Relaxed structures: amorphous GaTaO4 on 4H-SiC

The learned potential PET-MAD made the insulator by melting and quenching. DFT then relaxed each cell, the stacks only partly.

A periodic stack with two interfaces, and hydrogen caps where the channel is cut (C120Ga17H24O80Si120Ta17), relaxed in r2SCAN:
378
Lattice="9.2284 5.328 0 -9.2284 5.328 0 0 0 44.9528" pbc="T T T"
Si 0.033 0.041 0.031
Si -1.533 2.698 0.025
Si -0.017 5.344 0.007
Si -3.09 5.351 0.037
Si -4.607 7.987 0.01
Si -1.549 7.98 0.033
Si 1.522 8.002 0.079
C -3.08 1.785 0.548
C 4.629 4.467 0.516
C 3.07 1.789 0.592
C -4.613 4.448 0.611
C -1.549 4.461 0.639
C 1.536 4.467 0.603
C 3.078 7.117 0.604
C -1.515 9.773 0.594
C -0.014 1.8 0.653
C -7.693 4.449 0.67
C -3.084 7.114 0.666
C -0.009 7.105 0.656
Si -0.003 1.779 2.523
Si 3.075 1.777 2.496
Si -7.691 4.442 2.533
Si -4.614 4.439 2.504
Si -1.54 4.442 2.524
Si 1.539 4.446 2.5
Si 4.618 4.447 2.474
Si -3.079 7.103 2.534
Si -0.002 7.102 2.53
Si 3.079 7.104 2.502
Si 6.15 7.102 2.48
Si -1.534 9.769 2.502
C -1.538 0.888 3.142
C 1.538 0.888 3.142
C -6.152 3.552 3.142
C -3.076 3.552 3.142
C 0 3.552 3.142
C 3.076 3.552 3.142
C 6.152 3.552 3.142
C -4.614 6.216 3.142
C -1.538 6.216 3.142
C 1.538 6.216 3.142
C 4.614 6.216 3.142
C 0 8.88 3.142
Si -1.538 0.888 5.036
Si 1.538 0.888 5.036
Si -6.152 3.552 5.036
Si -3.076 3.552 5.036
Si 0 3.552 5.036
Si 3.076 3.552 5.036
Si 6.152 3.552 5.036
Si -4.614 6.216 5.036
Si -1.538 6.216 5.036
Si 1.538 6.216 5.036
Si 4.614 6.216 5.036
Si 0 8.88 5.036
C -3.076 1.776 5.666
C 0 1.776 5.666
C 3.076 1.776 5.666
C -7.69 4.44 5.666
C -4.614 4.44 5.666
C -1.538 4.44 5.666
C 1.538 4.44 5.666
C 4.614 4.44 5.666
C 7.69 4.44 5.666
C -3.076 7.104 5.666
C 0 7.104 5.666
C 3.076 7.104 5.666
Si -3.076 1.776 7.554
Si 0 1.776 7.554
Si 3.076 1.776 7.554
Si -7.69 4.44 7.554
Si -4.614 4.44 7.554
Si -1.538 4.44 7.554
Si 1.538 4.44 7.554
Si 4.614 4.44 7.554
Si 7.69 4.44 7.554
Si -3.076 7.104 7.554
Si 0 7.104 7.554
Si 3.076 7.104 7.554
C 0 0 8.178
C -4.614 2.664 8.178
C -1.538 2.664 8.178
C 1.538 2.664 8.178
C 4.614 2.664 8.178
C -6.152 5.328 8.178
C -3.076 5.328 8.178
C 0 5.328 8.178
C 3.076 5.328 8.178
C 6.152 5.328 8.178
C -1.538 7.992 8.178
C 1.538 7.992 8.178
Si 0 0 10.071
Si -4.614 2.664 10.071
Si -1.538 2.664 10.071
Si 1.538 2.664 10.071
Si 4.614 2.664 10.071
Si -6.152 5.328 10.071
Si -3.076 5.328 10.071
Si 0 5.328 10.071
Si 3.076 5.328 10.071
Si 6.152 5.328 10.071
Si -1.538 7.992 10.071
Si 1.538 7.992 10.071
C -3.076 1.776 10.702
C 0 1.776 10.702
C 3.076 1.776 10.702
C -7.69 4.44 10.702
C -4.614 4.44 10.702
C -1.538 4.44 10.702
C 1.538 4.44 10.702
C 4.614 4.44 10.702
C 7.69 4.44 10.702
C -3.076 7.104 10.702
C 0 7.104 10.702
C 3.076 7.104 10.702
H -3.076 1.776 11.772
H 0 1.776 11.772
H 3.076 1.776 11.772
H -7.69 4.44 11.772
H -4.614 4.44 11.772
H -1.538 4.44 11.772
H 1.538 4.44 11.772
H 4.614 4.44 11.772
H 7.69 4.44 11.772
H -3.076 7.104 11.772
H 0 7.104 11.772
H 3.076 7.104 11.772
H -3.076 1.776 15.632
H 0 1.776 15.632
H 3.076 1.776 15.632
H -7.69 4.44 15.632
H -4.614 4.44 15.632
H -1.538 4.44 15.632
H 1.538 4.44 15.632
H 4.614 4.44 15.632
H 7.69 4.44 15.632
H -3.076 7.104 15.632
H 0 7.104 15.632
H 3.076 7.104 15.632
C -3.076 1.776 16.702
C 0 1.776 16.702
C 3.076 1.776 16.702
C -7.69 4.44 16.702
C -4.614 4.44 16.702
C -1.538 4.44 16.702
C 1.538 4.44 16.702
C 4.614 4.44 16.702
C 7.69 4.44 16.702
C -3.076 7.104 16.702
C 0 7.104 16.702
C 3.076 7.104 16.702
Si 0 0 17.333
Si -4.614 2.664 17.333
Si -1.538 2.664 17.333
Si 1.538 2.664 17.333
Si 4.614 2.664 17.333
Si -6.152 5.328 17.333
Si -3.076 5.328 17.333
Si 0 5.328 17.333
Si 3.076 5.328 17.333
Si 6.152 5.328 17.333
Si -1.538 7.992 17.333
Si 1.538 7.992 17.333
C 0 0 19.227
C -4.614 2.664 19.227
C -1.538 2.664 19.227
C 1.538 2.664 19.227
C 4.614 2.664 19.227
C -6.152 5.328 19.227
C -3.076 5.328 19.227
C 0 5.328 19.227
C 3.076 5.328 19.227
C 6.152 5.328 19.227
C -1.538 7.992 19.227
C 1.538 7.992 19.227
Si -3.076 1.776 19.85
Si 0 1.776 19.85
Si 3.076 1.776 19.85
Si -7.69 4.44 19.85
Si -4.614 4.44 19.85
Si -1.538 4.44 19.85
Si 1.538 4.44 19.85
Si 4.614 4.44 19.85
Si 7.69 4.44 19.85
Si -3.076 7.104 19.85
Si 0 7.104 19.85
Si 3.076 7.104 19.85
C -3.076 1.776 21.738
C 0 1.776 21.738
C 3.076 1.776 21.738
C -7.69 4.44 21.738
C -4.614 4.44 21.738
C -1.538 4.44 21.738
C 1.538 4.44 21.738
C 4.614 4.44 21.738
C 7.69 4.44 21.738
C -3.076 7.104 21.738
C 0 7.104 21.738
C 3.076 7.104 21.738
Si -1.538 0.888 22.369
Si 1.538 0.888 22.369
Si -6.152 3.552 22.369
Si -3.076 3.552 22.369
Si 0 3.552 22.369
Si 3.076 3.552 22.369
Si 6.152 3.552 22.369
Si -4.614 6.216 22.369
Si -1.538 6.216 22.369
Si 1.538 6.216 22.369
Si 4.614 6.216 22.369
Si 0 8.88 22.369
C -1.538 0.888 24.262
C 1.538 0.888 24.262
C -6.152 3.552 24.262
C -3.076 3.552 24.262
C 0 3.552 24.262
C 3.076 3.552 24.262
C 6.152 3.552 24.262
C -4.614 6.216 24.262
C -1.538 6.216 24.262
C 1.538 6.216 24.262
C 4.614 6.216 24.262
C 0 8.88 24.262
Si -0.003 1.77 24.903
Si 3.069 1.779 24.895
Si -7.69 4.44 24.907
Si -4.616 4.438 24.881
Si -1.54 4.444 24.884
Si 1.542 4.444 24.903
Si 4.615 4.431 24.892
Si -3.076 7.099 24.892
Si 0.014 7.098 24.908
Si 3.075 7.097 24.893
Si 6.149 7.1 24.882
Si -1.537 9.764 24.908
C -0.017 1.763 26.814
C 3.054 1.786 26.798
C -7.685 4.444 26.814
C -4.623 4.435 26.763
C -1.543 4.444 26.765
C 1.551 4.445 26.799
C 4.622 4.403 26.777
C -3.073 7.082 26.782
C 0.039 7.088 26.81
C 3.083 7.08 26.777
C 6.142 7.088 26.768
C -1.536 9.748 26.817
Si -1.568 2.667 27.353
Si 1.511 2.681 27.425
Si -6.146 5.347 27.389
Si -3.084 5.31 27.397
Si 0.002 5.309 27.424
Si 3.11 5.306 27.429
Si 6.142 5.304 27.403
Si -1.513 7.948 27.404
Si -4.612 7.959 27.395
Si 4.599 7.979 27.362
Si 1.58 7.988 27.457
Si -0.006 10.634 27.457
O -4.646 2.685 29.024
O -1.681 2.803 29.002
O 6.01 5.34 29.029
O -4.636 7.753 29.044
O -1.47 7.797 28.985
O 1.356 2.795 29.058
O -0.043 5.127 29.064
O -3.196 5.219 29.067
O 3.303 5.268 29.059
O -6.033 5.399 29.061
O 1.738 8.063 29.081
O -0.013 10.589 29.108
Ga -6.344 3.791 30.039
Ta -3.094 3.396 30.318
Ta 0.139 3.632 30.315
Ta 4.666 5.649 30.404
Ta -4.513 6.4 30.369
Ga -1.213 7.495 30.685
O -4.676 4.391 30.984
Ta 9.149 5.298 31.041
O -0.147 1.858 31.071
O 5.882 7.043 31.076
O -1.621 4.123 31.182
O -2.934 7.034 31.3
O -1.436 9.282 31.322
O 1.593 9.725 31.304
O 5.006 4.249 31.498
O 3.178 6.444 31.486
O 1.197 4.484 31.587
O 0.17 6.99 31.748
O -5.571 6.878 31.772
Ta 1.632 6.201 32.522
Ga -2.921 8.717 32.576
O -0.002 0.102 33.018
O 1.68 2.49 33.431
Ga 1.363 9.561 33.448
O -3.917 2.736 33.577
O 2.204 7.873 33.55
O -6.134 5.025 33.665
Ta -5.973 6.995 33.832
O -1.135 4.527 33.904
O 6.78 4.696 33.862
O -1.988 7.513 33.909
O 4.748 2.84 34.06
Ga 0.395 3.509 34.199
O 1.405 5.273 34.228
Ga -5.434 3.353 34.264
Ga -2.429 3.244 34.373
O -1.041 2.036 34.662
Ga -1.803 6.015 34.934
Ta 8.254 5.382 35.004
O 0.462 9.53 35.093
Ga -2.957 8.599 35.242
O -2.976 4.597 35.632
O -6.334 6.773 35.664
O 1.039 3.438 36.022
O -5.403 3.56 36.078
O 7.1 4.592 36.279
O -0.369 6.231 36.257
O -2.848 7.138 36.398
Ta 1.311 5.291 36.473
O 3.039 6.003 36.487
Ga 1.551 1.778 36.825
O -0.042 0.783 36.919
Ga 3.606 7.523 37.314
Ta -3.897 4.477 37.404
Ga -1.594 6.741 37.68
O -3.974 2.744 38.037
O 1.024 4.892 38.223
O -2.448 5.243 38.295
O -5.338 5.307 38.321
O 2.141 7.819 38.336
O 2.151 2.065 38.562
O -0.641 7.747 38.835
Ta -0.589 0.714 38.868
O -0.465 2.532 38.871
O -8.27 4.889 39.206
O 7.01 5.254 39.248
Ga 1.042 3.501 39.514
Ta 0.925 8.209 39.653
Ta -6.326 6.017 39.881
O 2.511 4.246 40.385
O 3.595 7.308 40.577
O -4.69 6.546 40.784
O -6.403 4.319 40.92
O 1.167 6.638 40.934
O 1.656 1.45 41.021
O -0.983 0.976 41.062
O -0.118 3.652 41.103
O -3.145 3.793 41.132
O 4.91 5.351 41.126
O -2.691 8.551 41.083
Ta 6.697 5.085 41.288
O -1.642 6.177 41.326
Ta 2.994 5.711 41.361
O 0.161 8.925 41.365
Ga -4.862 3.304 41.556
Ta -1.59 4.346 41.986
Ta -3.33 7.056 42.014
Ga 0.25 1.873 42.217
Ga -0.088 7.182 42.342
Ga 1.532 9.744 42.456
O 6.503 5.305 43.21
O 2.962 5.426 43.239
O 0.221 0.18 43.336
O 1.39 2.751 43.339
O -1.434 2.862 43.318
O -6.243 5.166 43.337
O -3.047 5.423 43.312
O -0.185 5.446 43.307
O -1.608 7.817 43.344
O -4.427 7.861 43.318
O 4.543 7.995 43.252
O 1.374 8.037 43.379
Si 6.216 5.34 44.844
Si -4.632 2.687 44.867
Si 1.516 2.689 44.931
Si -6.163 5.32 44.945
Si 3.056 5.356 44.893

A periodic stack with two interfaces, and hydrogen caps where the channel is cut (C120Ga17H24O80Si120Ta17), relaxed in r2SCAN:
378
Lattice="9.2284 5.328 0 -9.2284 5.328 0 0 0 45.6138" pbc="T T T"
Si -6.176 5.312 0.034
Si -3.048 5.319 0.002
Si -1.548 7.985 0.028
Si 0.021 10.612 0.015
Si 1.57 7.955 0.066
Si 4.612 7.991 0.054
C -0.018 1.76 0.553
C -1.506 4.42 0.592
C 1.545 4.432 0.598
C 4.645 4.421 0.577
C -4.607 4.45 0.615
C -6.161 7.09 0.643
C -3.067 7.088 0.633
C 0.003 7.094 0.619
C 6.147 7.081 0.621
C 3.095 7.079 0.653
C -1.51 9.74 0.659
C 1.549 9.731 0.657
Si -0.006 1.775 2.485
Si -4.612 4.447 2.515
Si -1.527 4.434 2.501
Si 1.537 4.437 2.5
Si 4.62 4.438 2.49
Si -6.154 7.102 2.514
Si -3.076 7.101 2.516
Si -0.001 7.102 2.52
Si 3.082 7.097 2.529
Si 6.152 7.097 2.509
Si -1.534 9.76 2.528
Si 1.54 9.76 2.533
C -1.538 0.888 3.142
C 1.538 0.888 3.142
C -6.152 3.552 3.142
C -3.076 3.552 3.142
C 0 3.552 3.142
C 3.076 3.552 3.142
C 6.152 3.552 3.142
C -4.614 6.216 3.142
C -1.538 6.216 3.142
C 1.538 6.216 3.142
C 4.614 6.216 3.142
C 0 8.88 3.142
Si -1.538 0.888 5.036
Si 1.538 0.888 5.036
Si -6.152 3.552 5.036
Si -3.076 3.552 5.036
Si 0 3.552 5.036
Si 3.076 3.552 5.036
Si 6.152 3.552 5.036
Si -4.614 6.216 5.036
Si -1.538 6.216 5.036
Si 1.538 6.216 5.036
Si 4.614 6.216 5.036
Si 0 8.88 5.036
C -3.076 1.776 5.666
C 0 1.776 5.666
C 3.076 1.776 5.666
C -7.69 4.44 5.666
C -4.614 4.44 5.666
C -1.538 4.44 5.666
C 1.538 4.44 5.666
C 4.614 4.44 5.666
C 7.69 4.44 5.666
C -3.076 7.104 5.666
C 0 7.104 5.666
C 3.076 7.104 5.666
Si -3.076 1.776 7.554
Si 0 1.776 7.554
Si 3.076 1.776 7.554
Si -7.69 4.44 7.554
Si -4.614 4.44 7.554
Si -1.538 4.44 7.554
Si 1.538 4.44 7.554
Si 4.614 4.44 7.554
Si 7.69 4.44 7.554
Si -3.076 7.104 7.554
Si 0 7.104 7.554
Si 3.076 7.104 7.554
C 0 0 8.178
C -4.614 2.664 8.178
C -1.538 2.664 8.178
C 1.538 2.664 8.178
C 4.614 2.664 8.178
C -6.152 5.328 8.178
C -3.076 5.328 8.178
C 0 5.328 8.178
C 3.076 5.328 8.178
C 6.152 5.328 8.178
C -1.538 7.992 8.178
C 1.538 7.992 8.178
Si 0 0 10.071
Si -4.614 2.664 10.071
Si -1.538 2.664 10.071
Si 1.538 2.664 10.071
Si 4.614 2.664 10.071
Si -6.152 5.328 10.071
Si -3.076 5.328 10.071
Si 0 5.328 10.071
Si 3.076 5.328 10.071
Si 6.152 5.328 10.071
Si -1.538 7.992 10.071
Si 1.538 7.992 10.071
C -3.076 1.776 10.702
C 0 1.776 10.702
C 3.076 1.776 10.702
C -7.69 4.44 10.702
C -4.614 4.44 10.702
C -1.538 4.44 10.702
C 1.538 4.44 10.702
C 4.614 4.44 10.702
C 7.69 4.44 10.702
C -3.076 7.104 10.702
C 0 7.104 10.702
C 3.076 7.104 10.702
H -3.076 1.776 11.772
H 0 1.776 11.772
H 3.076 1.776 11.772
H -7.69 4.44 11.772
H -4.614 4.44 11.772
H -1.538 4.44 11.772
H 1.538 4.44 11.772
H 4.614 4.44 11.772
H 7.69 4.44 11.772
H -3.076 7.104 11.772
H 0 7.104 11.772
H 3.076 7.104 11.772
H -3.076 1.776 15.632
H 0 1.776 15.632
H 3.076 1.776 15.632
H -7.69 4.44 15.632
H -4.614 4.44 15.632
H -1.538 4.44 15.632
H 1.538 4.44 15.632
H 4.614 4.44 15.632
H 7.69 4.44 15.632
H -3.076 7.104 15.632
H 0 7.104 15.632
H 3.076 7.104 15.632
C -3.076 1.776 16.702
C 0 1.776 16.702
C 3.076 1.776 16.702
C -7.69 4.44 16.702
C -4.614 4.44 16.702
C -1.538 4.44 16.702
C 1.538 4.44 16.702
C 4.614 4.44 16.702
C 7.69 4.44 16.702
C -3.076 7.104 16.702
C 0 7.104 16.702
C 3.076 7.104 16.702
Si 0 0 17.333
Si -4.614 2.664 17.333
Si -1.538 2.664 17.333
Si 1.538 2.664 17.333
Si 4.614 2.664 17.333
Si -6.152 5.328 17.333
Si -3.076 5.328 17.333
Si 0 5.328 17.333
Si 3.076 5.328 17.333
Si 6.152 5.328 17.333
Si -1.538 7.992 17.333
Si 1.538 7.992 17.333
C 0 0 19.227
C -4.614 2.664 19.227
C -1.538 2.664 19.227
C 1.538 2.664 19.227
C 4.614 2.664 19.227
C -6.152 5.328 19.227
C -3.076 5.328 19.227
C 0 5.328 19.227
C 3.076 5.328 19.227
C 6.152 5.328 19.227
C -1.538 7.992 19.227
C 1.538 7.992 19.227
Si -3.076 1.776 19.85
Si 0 1.776 19.85
Si 3.076 1.776 19.85
Si -7.69 4.44 19.85
Si -4.614 4.44 19.85
Si -1.538 4.44 19.85
Si 1.538 4.44 19.85
Si 4.614 4.44 19.85
Si 7.69 4.44 19.85
Si -3.076 7.104 19.85
Si 0 7.104 19.85
Si 3.076 7.104 19.85
C -3.076 1.776 21.738
C 0 1.776 21.738
C 3.076 1.776 21.738
C -7.69 4.44 21.738
C -4.614 4.44 21.738
C -1.538 4.44 21.738
C 1.538 4.44 21.738
C 4.614 4.44 21.738
C 7.69 4.44 21.738
C -3.076 7.104 21.738
C 0 7.104 21.738
C 3.076 7.104 21.738
Si -1.538 0.888 22.368
Si 1.538 0.888 22.368
Si -6.152 3.552 22.368
Si -3.076 3.552 22.368
Si 0 3.552 22.368
Si 3.076 3.552 22.368
Si 6.152 3.552 22.368
Si -4.614 6.216 22.368
Si -1.538 6.216 22.368
Si 1.538 6.216 22.368
Si 4.614 6.216 22.368
Si 0 8.88 22.368
C -1.538 0.888 24.262
C 1.538 0.888 24.262
C -6.152 3.552 24.262
C -3.076 3.552 24.262
C 0 3.552 24.262
C 3.076 3.552 24.262
C 6.152 3.552 24.262
C -4.614 6.216 24.262
C -1.538 6.216 24.262
C 1.538 6.216 24.262
C 4.614 6.216 24.262
C 0 8.88 24.262
Si -3.078 1.787 24.902
Si -0.004 1.779 24.894
Si 3.072 1.776 24.884
Si -7.691 4.443 24.877
Si -4.615 4.435 24.902
Si -1.547 4.447 24.908
Si 1.536 4.443 24.895
Si 4.614 4.435 24.89
Si 7.685 4.449 24.887
Si -3.078 7.108 24.894
Si 0.003 7.095 24.898
Si 3.071 7.1 24.897
C -7.705 4.453 26.745
C -3.092 1.813 26.804
C -0.021 1.798 26.788
C 3.057 1.783 26.763
C -4.634 4.441 26.807
C 1.525 4.449 26.784
C 4.606 4.438 26.776
C -1.576 4.471 26.8
C 7.67 4.477 26.779
C -3.087 7.13 26.787
C -0.003 7.094 26.794
C 3.054 7.097 26.797
Si -1.535 8.018 27.348
Si -0.005 0.023 27.379
Si -1.552 2.706 27.439
Si 1.522 2.678 27.378
Si 4.59 2.664 27.407
Si -6.18 5.339 27.375
Si 3.066 5.308 27.405
Si -3.113 5.368 27.436
Si 6.123 5.364 27.387
Si 1.521 8.014 27.387
Si 4.575 7.992 27.427
Si -0.024 5.311 27.457
O 1.514 2.691 29.041
O -9.14 5.307 29.028
O -6.196 5.343 29.037
O 5.968 5.54 29.016
O -1.369 8.143 28.962
O 1.509 8.169 29.032
O 4.457 2.573 29.052
O -1.467 2.815 29.069
O -0.046 5.123 29.073
O 3.178 5.198 29.06
O -3.308 5.535 29.061
O 4.405 7.878 29.094
Ga 3.017 3.556 30.204
Ta -0.155 8.876 30.238
Ga 1.423 0.933 30.272
Ta 4.696 6.171 30.293
Ga 2.974 8.851 30.273
Ta -0.305 3.625 30.408
Ta -4.555 6.203 30.396
O 2.993 1.794 30.989
O 1.426 9.81 31.025
O 0.168 1.987 31.148
O 1.498 4.411 31.14
O 4.512 4.437 31.194
O -4.967 4.582 31.167
O 3.01 7.09 31.159
O 0.073 7.319 31.175
O -1.621 9.696 31.202
Ga 1.436 6.185 31.591
O 5.744 6.861 31.614
O -3.576 7.229 31.656
O -1.375 4.359 31.76
Ta -2.906 8.945 32.308
Ga 5.629 6.688 33.446
O -1.631 8.151 33.396
Ga -1.771 4.022 33.518
O 1.003 6.361 33.458
O 5.906 4.861 33.618
O -2.77 2.737 34.182
O -0.016 3.716 34.151
O 3.957 6.399 34.235
Ga -0.657 6.862 34.163
O 0.857 0.888 34.364
Ga 2.34 7.218 34.441
O 1.895 8.957 34.388
O -1.992 5.614 34.631
Ta 1.179 2.671 34.949
O 2.801 3.569 34.952
Ta 0.533 9.886 35.304
Ga 3.717 5.074 35.59
O -0.084 7.855 35.709
O 7.952 4.916 35.986
O 2.292 6.296 36.093
Ta -2.574 5.675 36.64
O -3.727 4.289 36.749
O -0.46 5.314 36.687
O 0.629 2.551 36.766
O 4.967 4.607 36.827
O -7.772 5.051 36.778
O -3.622 7.17 36.858
Ga 0.722 6.75 36.969
O 6.157 7.027 37.045
Ta 6.821 5.338 37.457
O 3.02 2.226 37.842
Ga 0.123 4.011 37.839
Ga -4.142 2.861 37.96
Ta 1.567 1.088 38.242
O -0.536 0.627 38.357
Ta 4.813 2.886 38.449
O -2.074 5.762 38.511
O -2.684 9.074 38.54
O 1.651 4.6 38.572
O 3.794 7.136 38.734
O 1.071 7.16 38.687
O -1.195 3.46 38.977
O -6.64 5.157 39.137
O -4.028 4.06 39.396
Ta 2.415 6.076 39.449
O 6.544 6.211 39.437
O 4.086 4.496 39.626
O -4.268 6.829 39.636
O 0.908 1.987 39.793
Ta -0.988 1.667 40.052
Ta -2.32 4.768 40.104
Ga 5.412 5.306 40.63
Ta -5.45 5.175 40.651
O -1.815 3.121 41.207
O -1.511 5.939 41.34
O 2.023 6.147 41.286
O 6.366 4.011 41.487
O -6.028 6.68 41.539
O -0.959 0.652 41.607
O -6.451 3.982 41.617
O -3.788 4.601 41.689
O 5.28 6.812 41.749
O 0.033 8.819 42.022
Ta -1.478 9.731 42.642
Ta -3.291 2.933 42.665
Ga 1.53 9.468 42.978
Ga -1.583 6.242 43.116
Ga 1.752 6.189 43.068
Ga 3.063 1.805 43.261
O 1.607 2.635 43.949
O -1.841 2.664 43.911
O 0.07 5.553 43.883
O -1.606 7.952 43.948
O -4.589 2.792 44.03
O 6.539 5.229 43.997
O -6.389 5.336 43.993
O -2.883 5.284 43.981
O 3.058 5.357 43.97
O -4.655 7.811 43.985
O 1.673 7.883 44.002
O 0.095 10.391 43.999
Si -1.578 2.642 45.553
Si 1.537 2.654 45.572
Si 0.03 5.329 45.597
Si 3.107 5.305 45.59
Si 6.213 5.298 45.593
Si -4.61 7.956 45.597
